Relaxed point defects in Hf2Sb (I4/mmm)

Each is one defect in a periodic cell, named by the atoms that it adds and removes. Nearby atoms may have rearranged, and its site needn't be the most stable one. Unless it was free, the lattice is the bulk crystal's, which may come from another functional.

One Hf vacancy (Hf35Sb18), relaxed in r2SCAN:
53
Lattice="6.177 6.177 7.7458 6.177 -6.177 7.7458 24.7082 0 15.4916" pbc="T T T"
Hf 4.136 -0.016 5.057
Sb 6.177 -2.12 5.562
Sb 6.177 2.059 5.571
Hf 8.135 -2.289 7.746
Hf 6.177 -0.063 7.746
Hf 10.187 -0.018 7.746
Hf 8.182 2.059 7.746
Hf 6.177 4.181 7.746
Sb 10.283 -2.052 9.902
Sb 10.274 2.059 9.886
Hf 12.354 -4.118 10.418
Hf 12.354 0.006 10.394
Hf 16.49 -0.016 10.435
Hf 12.354 4.112 10.394
Hf 10.313 -2.043 12.802
Hf 14.395 -2.043 12.802
Hf 10.237 2.059 12.76
Hf 14.471 2.059 12.76
Sb 16.46 -0.007 13.335
Sb 20.603 -0.007 13.335
Sb 12.354 0.061 13.308
Sb 16.46 4.125 13.335
Sb 16.451 -4.118 13.351
Hf 18.531 -4.118 15.492
Hf 16.364 -2.041 15.492
Hf 20.699 -2.041 15.492
Hf 18.531 -0.109 15.492
Hf 14.312 0.229 15.492
Hf 22.75 0.229 15.492
Hf 16.56 2.059 15.492
Hf 20.502 2.059 15.492
Hf 18.531 4.227 15.492
Sb 20.611 -4.118 17.632
Sb 16.46 -0.007 17.648
Sb 20.603 -0.007 17.648
Sb 20.603 4.125 17.648
Sb 24.708 0.061 17.675
Hf 22.667 -2.043 18.181
Hf 26.749 -2.043 18.181
Hf 22.591 2.059 18.223
Hf 26.825 2.059 18.223
Hf 20.572 -0.016 20.548
Hf 24.708 -4.118 20.566
Hf 24.708 0.006 20.589
Hf 24.708 4.112 20.589
Sb 26.78 -2.052 21.081
Sb 26.788 2.059 21.097
Hf 28.927 -2.289 23.237
Hf 26.876 -0.018 23.237
Hf 28.88 2.059 23.237
Sb 30.885 -2.12 25.421
Sb 30.885 2.059 25.413
Hf 32.926 -0.016 25.927
